Relaxed structures from a DFT study of the etch step *MoOF3 + *F → MoOF4(g) (the Mo is an adatom, and takes F from the terrace) on Mo(110) with 0.9 F per nm² on its terrace

They can include metastable forms and reference structures, such as a clean host or a free molecule. Learned potentials proposed many of the starting structures, and made any amorphous part.

A slab (F4Mo65O), relaxed in r2SCAN+rVV10 with the first 32 atoms held:
70
Lattice="10.8912 0 0 -3.6304 10.2683 0 0 0 22.5" pbc="T T F"
Mo 0.908 1.284 6
Mo 3.63 1.284 6
Mo 6.353 1.284 6
Mo 9.076 1.284 6
Mo 0 3.851 6
Mo 2.723 3.851 6
Mo 5.446 3.851 6
Mo 8.168 3.851 6
Mo -0.908 6.418 6
Mo 1.815 6.418 6
Mo 4.538 6.418 6
Mo 7.261 6.418 6
Mo -1.815 8.985 6
Mo 0.908 8.985 6
Mo 3.63 8.985 6
Mo 6.353 8.985 6
Mo 0 0 8.223
Mo 2.723 0 8.223
Mo 5.446 0 8.223
Mo 8.168 0 8.223
Mo -0.908 2.567 8.223
Mo 1.815 2.567 8.223
Mo 4.538 2.567 8.223
Mo 7.261 2.567 8.223
Mo -1.815 5.134 8.223
Mo 0.908 5.134 8.223
Mo 3.63 5.134 8.223
Mo 6.353 5.134 8.223
Mo -2.723 7.701 8.223
Mo 0 7.701 8.223
Mo 2.723 7.701 8.223
Mo 5.446 7.701 8.223
Mo 9.079 1.279 10.445
Mo 2.706 3.807 10.418
Mo -0.016 3.851 10.442
Mo 1.812 6.417 10.423
Mo 4.565 6.449 10.428
Mo 7.286 6.442 10.444
Mo 0.892 1.278 10.467
Mo 3.634 1.27 10.459
Mo 6.338 1.298 10.489
Mo 8.158 3.849 10.479
Mo 5.424 3.853 10.467
Mo -0.912 6.412 10.458
Mo -1.811 9 10.467
Mo 0.918 8.983 10.456
Mo 3.639 8.982 10.46
Mo 6.356 8.993 10.463
Mo 2.732 0.015 12.567
Mo 7.332 2.518 12.644
Mo 1.799 2.572 12.551
Mo 9.934 2.598 12.596
Mo 0.863 5.141 12.598
Mo 3.52 5.152 12.566
Mo 6.369 5.169 12.571
Mo 0.072 7.715 12.558
Mo 2.697 7.72 12.605
Mo 5.423 7.663 12.642
Mo 8.134 7.728 12.601
Mo 7.261 10.239 12.588
Mo 1.822 10.256 12.599
Mo 4.546 10.26 12.589
Mo 4.504 2.495 12.742
Mo -1.719 5.154 12.658
O 6.089 3.525 13.919
F -2.153 6.512 14.23
F 5.908 6.261 14.549
Mo 4.565 4.658 14.616
F 3.825 2.794 14.854
F 3.587 5.489 15.981

A slab (F4Mo65O), relaxed in r2SCAN+rVV10 with the first 32 atoms held:
70
Lattice="10.8912 0 0 -3.6304 10.2683 0 0 0 22.5" pbc="T T F"
Mo 0.908 1.284 6
Mo 3.63 1.284 6
Mo 6.353 1.284 6
Mo 9.076 1.284 6
Mo 0 3.851 6
Mo 2.723 3.851 6
Mo 5.446 3.851 6
Mo 8.168 3.851 6
Mo -0.908 6.418 6
Mo 1.815 6.418 6
Mo 4.538 6.418 6
Mo 7.261 6.418 6
Mo -1.815 8.985 6
Mo 0.908 8.985 6
Mo 3.63 8.985 6
Mo 6.353 8.985 6
Mo 0 0 8.223
Mo 2.723 0 8.223
Mo 5.446 0 8.223
Mo 8.168 0 8.223
Mo -0.908 2.567 8.223
Mo 1.815 2.567 8.223
Mo 4.538 2.567 8.223
Mo 7.261 2.567 8.223
Mo -1.815 5.134 8.223
Mo 0.908 5.134 8.223
Mo 3.63 5.134 8.223
Mo 6.353 5.134 8.223
Mo -2.723 7.701 8.223
Mo 0 7.701 8.223
Mo 2.723 7.701 8.223
Mo 5.446 7.701 8.223
Mo 3.626 1.263 10.442
Mo 9.078 1.283 10.444
Mo 0.001 3.84 10.443
Mo 2.703 3.812 10.428
Mo 4.567 6.449 10.426
Mo 7.278 6.429 10.441
Mo 3.64 8.988 10.443
Mo 0.899 1.279 10.469
Mo 6.341 1.297 10.48
Mo 5.431 3.862 10.474
Mo 8.151 3.858 10.48
Mo -0.892 6.409 10.463
Mo 1.815 6.418 10.459
Mo -1.817 8.986 10.451
Mo 0.921 8.973 10.464
Mo 6.354 8.996 10.469
Mo 8.147 0.011 12.591
Mo 7.334 2.513 12.643
Mo 1.797 2.602 12.564
Mo 9.966 2.58 12.589
Mo -1.787 5.131 12.573
Mo 3.62 5.142 12.568
Mo -2.693 7.685 12.561
Mo -0.06 7.743 12.607
Mo 5.407 7.705 12.562
Mo -0.885 10.245 12.559
Mo 1.829 10.24 12.574
Mo -3.628 10.264 12.578
Mo 4.503 2.477 12.699
Mo 0.91 5.118 12.66
Mo 6.425 5.195 12.702
Mo 2.735 7.704 12.661
O 6.05 3.426 13.928
F 1.18 6.863 14.086
Mo 4.5 4.517 14.665
F 3.724 2.664 14.809
F 5.98 5.871 14.816
F 3.396 5.285 15.968

A slab (F4Mo65O), relaxed in r2SCAN+rVV10 with the first 32 atoms held:
70
Lattice="10.8912 0 0 -3.6304 10.2683 0 0 0 22.5" pbc="T T F"
Mo 0.908 1.284 6
Mo 3.63 1.284 6
Mo 6.353 1.284 6
Mo 9.076 1.284 6
Mo 0 3.851 6
Mo 2.723 3.851 6
Mo 5.446 3.851 6
Mo 8.168 3.851 6
Mo -0.908 6.418 6
Mo 1.815 6.418 6
Mo 4.538 6.418 6
Mo 7.261 6.418 6
Mo -1.815 8.985 6
Mo 0.908 8.985 6
Mo 3.63 8.985 6
Mo 6.353 8.985 6
Mo 0 0 8.223
Mo 2.723 0 8.223
Mo 5.446 0 8.223
Mo 8.168 0 8.223
Mo -0.908 2.567 8.223
Mo 1.815 2.567 8.223
Mo 4.538 2.567 8.223
Mo 7.261 2.567 8.223
Mo -1.815 5.134 8.223
Mo 0.908 5.134 8.223
Mo 3.63 5.134 8.223
Mo 6.353 5.134 8.223
Mo -2.723 7.701 8.223
Mo 0 7.701 8.223
Mo 2.723 7.701 8.223
Mo 5.446 7.701 8.223
Mo 3.632 1.266 10.43
Mo 9.068 1.288 10.438
Mo 2.707 3.812 10.447
Mo -0.902 6.412 10.445
Mo 1.809 6.427 10.438
Mo 4.568 6.446 10.432
Mo 7.275 6.429 10.438
Mo 0.916 8.982 10.448
Mo 0.892 1.286 10.478
Mo 6.336 1.301 10.475
Mo 0 3.852 10.474
Mo 5.427 3.865 10.471
Mo 8.146 3.856 10.476
Mo -1.811 8.989 10.462
Mo 3.63 8.991 10.452
Mo 6.352 9 10.469
Mo 2.71 0.004 12.561
Mo 8.157 0.028 12.589
Mo 1.866 2.508 12.592
Mo 7.35 2.523 12.639
Mo 9.923 2.599 12.631
Mo 3.563 5.212 12.586
Mo 9.046 5.205 12.582
Mo -2.714 7.708 12.562
Mo 0.024 7.664 12.585
Mo 2.699 7.736 12.613
Mo 5.42 7.717 12.57
Mo 1.807 10.225 12.582
Mo 7.247 10.248 12.574
Mo 4.487 2.503 12.692
Mo 0.842 5.175 12.652
Mo 6.409 5.204 12.696
O 6.031 3.434 13.91
F 0.607 3.428 14.06
Mo 4.491 4.528 14.66
F 3.697 2.684 14.808
F 5.98 5.873 14.812
F 3.413 5.266 16

A slab (F4Mo65O), relaxed in r2SCAN+rVV10 with the first 32 atoms held:
70
Lattice="10.8912 0 0 -3.6304 10.2683 0 0 0 22.5" pbc="T T F"
Mo 0.908 1.284 6
Mo 3.63 1.284 6
Mo 6.353 1.284 6
Mo 9.076 1.284 6
Mo 0 3.851 6
Mo 2.723 3.851 6
Mo 5.446 3.851 6
Mo 8.168 3.851 6
Mo -0.908 6.418 6
Mo 1.815 6.418 6
Mo 4.538 6.418 6
Mo 7.261 6.418 6
Mo -1.815 8.985 6
Mo 0.908 8.985 6
Mo 3.63 8.985 6
Mo 6.353 8.985 6
Mo 0 0 8.223
Mo 2.723 0 8.223
Mo 5.446 0 8.223
Mo 8.168 0 8.223
Mo -0.908 2.567 8.223
Mo 1.815 2.567 8.223
Mo 4.538 2.567 8.223
Mo 7.261 2.567 8.223
Mo -1.815 5.134 8.223
Mo 0.908 5.134 8.223
Mo 3.63 5.134 8.223
Mo 6.353 5.134 8.223
Mo -2.723 7.701 8.223
Mo 0 7.701 8.223
Mo 2.723 7.701 8.223
Mo 5.446 7.701 8.223
Mo 0.921 1.261 10.441
Mo 6.349 1.292 10.448
Mo -0.016 3.81 10.409
Mo -0.912 6.425 10.434
Mo 3.642 9.001 10.444
Mo 3.628 1.281 10.46
Mo 9.075 1.274 10.464
Mo 2.71 3.846 10.463
Mo 5.428 3.869 10.469
Mo 8.163 3.859 10.451
Mo 1.817 6.42 10.469
Mo 4.524 6.424 10.468
Mo 7.261 6.42 10.454
Mo -1.787 8.969 10.468
Mo 0.921 8.971 10.471
Mo 6.363 8.979 10.46
Mo 9.98 2.565 12.543
Mo 0.802 5.149 12.549
Mo 0.032 0.012 12.586
Mo 2.74 0.032 12.58
Mo 5.451 0.035 12.585
Mo 8.202 0.022 12.556
Mo 4.623 2.535 12.57
Mo 7.271 2.576 12.596
Mo -1.815 5.13 12.581
Mo 6.341 5.143 12.58
Mo -2.688 7.698 12.578
Mo 5.483 7.704 12.571
Mo 2.758 7.803 12.645
Mo 1.84 2.568 12.652
Mo 3.647 5.155 12.778
Mo 0.017 7.698 12.776
O 2.023 4.176 13.895
Mo 1.85 6.143 14.698
F 0.314 7.562 14.841
F 2.893 7.852 14.767
F 3.75 5.513 14.958
F 0.598 5.252 15.787

A slab (F4Mo65O), relaxed in r2SCAN+rVV10 with the first 32 atoms held:
70
Lattice="10.8912 0 0 -3.6304 10.2683 0 0 0 22.5" pbc="T T F"
Mo 0.908 1.284 6
Mo 3.63 1.284 6
Mo 6.353 1.284 6
Mo 9.076 1.284 6
Mo 0 3.851 6
Mo 2.723 3.851 6
Mo 5.446 3.851 6
Mo 8.168 3.851 6
Mo -0.908 6.418 6
Mo 1.815 6.418 6
Mo 4.538 6.418 6
Mo 7.261 6.418 6
Mo -1.815 8.985 6
Mo 0.908 8.985 6
Mo 3.63 8.985 6
Mo 6.353 8.985 6
Mo 0 0 8.223
Mo 2.723 0 8.223
Mo 5.446 0 8.223
Mo 8.168 0 8.223
Mo -0.908 2.567 8.223
Mo 1.815 2.567 8.223
Mo 4.538 2.567 8.223
Mo 7.261 2.567 8.223
Mo -1.815 5.134 8.223
Mo 0.908 5.134 8.223
Mo 3.63 5.134 8.223
Mo 6.353 5.134 8.223
Mo -2.723 7.701 8.223
Mo 0 7.701 8.223
Mo 2.723 7.701 8.223
Mo 5.446 7.701 8.223
Mo -0.032 3.822 10.421
Mo 8.147 3.86 10.434
Mo 3.636 9.008 10.445
Mo 0.918 1.277 10.46
Mo 3.631 1.287 10.453
Mo 6.346 1.294 10.453
Mo 9.067 1.28 10.463
Mo 2.722 3.848 10.451
Mo 5.433 3.863 10.452
Mo -0.895 6.402 10.479
Mo 1.817 6.418 10.452
Mo 4.518 6.434 10.472
Mo 7.261 6.413 10.459
Mo -1.802 8.982 10.459
Mo 0.925 8.979 10.455
Mo 6.358 8.984 10.455
Mo 9.951 2.551 12.526
Mo 0 0.006 12.599
Mo 5.428 0.035 12.581
Mo 8.159 0.02 12.557
Mo 1.838 2.548 12.589
Mo 4.546 2.582 12.576
Mo 7.256 2.607 12.588
Mo 0.898 5.012 12.591
Mo 6.403 5.153 12.575
Mo 5.45 7.723 12.581
Mo 8.107 7.772 12.567
Mo -0.889 10.232 12.584
Mo 3.668 5.148 12.665
Mo -1.826 5.181 12.676
Mo 0 7.715 12.692
Mo 2.733 7.755 12.717
O -0.364 6.056 13.911
F 1.223 4.285 14.653
Mo 1.663 6.287 14.671
F 3.44 5.343 14.797
F 2.965 7.862 14.809
F 0.686 7.455 15.79

A slab (F4Mo65O), relaxed in r2SCAN+rVV10 with the first 32 atoms held:
70
Lattice="10.8912 0 0 -3.6304 10.2683 0 0 0 22.5" pbc="T T F"
Mo 0.908 1.284 6
Mo 3.63 1.284 6
Mo 6.353 1.284 6
Mo 9.076 1.284 6
Mo 0 3.851 6
Mo 2.723 3.851 6
Mo 5.446 3.851 6
Mo 8.168 3.851 6
Mo -0.908 6.418 6
Mo 1.815 6.418 6
Mo 4.538 6.418 6
Mo 7.261 6.418 6
Mo -1.815 8.985 6
Mo 0.908 8.985 6
Mo 3.63 8.985 6
Mo 6.353 8.985 6
Mo 0 0 8.223
Mo 2.723 0 8.223
Mo 5.446 0 8.223
Mo 8.168 0 8.223
Mo -0.908 2.567 8.223
Mo 1.815 2.567 8.223
Mo 4.538 2.567 8.223
Mo 7.261 2.567 8.223
Mo -1.815 5.134 8.223
Mo 0.908 5.134 8.223
Mo 3.63 5.134 8.223
Mo 6.353 5.134 8.223
Mo -2.723 7.701 8.223
Mo 0 7.701 8.223
Mo 2.723 7.701 8.223
Mo 5.446 7.701 8.223
Mo 9.082 1.283 10.447
Mo 2.716 3.859 10.45
Mo 1.813 6.418 10.442
Mo 7.259 6.423 10.436
Mo 0.911 8.971 10.432
Mo 6.358 8.981 10.446
Mo 0.91 1.286 10.451
Mo 3.634 1.278 10.451
Mo 6.338 1.287 10.472
Mo 5.455 3.839 10.507
Mo 0.001 3.855 10.451
Mo 8.159 3.861 10.458
Mo -0.91 6.41 10.461
Mo 4.543 6.41 10.472
Mo -1.809 8.984 10.46
Mo 3.621 8.989 10.451
Mo -0.88 2.567 12.573
Mo 1.8 2.574 12.567
Mo 9.067 5.138 12.58
Mo 0.944 5.152 12.591
Mo 3.564 5.228 12.62
Mo 0.024 7.713 12.581
Mo 5.467 7.726 12.559
Mo 8.168 7.683 12.571
Mo 2.7 7.763 12.583
Mo 4.639 10.203 12.556
Mo -3.609 10.267 12.592
Mo -0.917 10.251 12.552
Mo 5.471 0 12.65
Mo 7.378 2.533 12.736
Mo 4.452 2.578 12.657
Mo 6.356 5.079 12.712
O 5.819 1.606 13.887
F 4.948 5.381 14.385
Mo 6.086 3.508 14.73
F 4.127 3.074 14.83
F 7.858 2.556 14.907
F 6.821 4.663 16.006
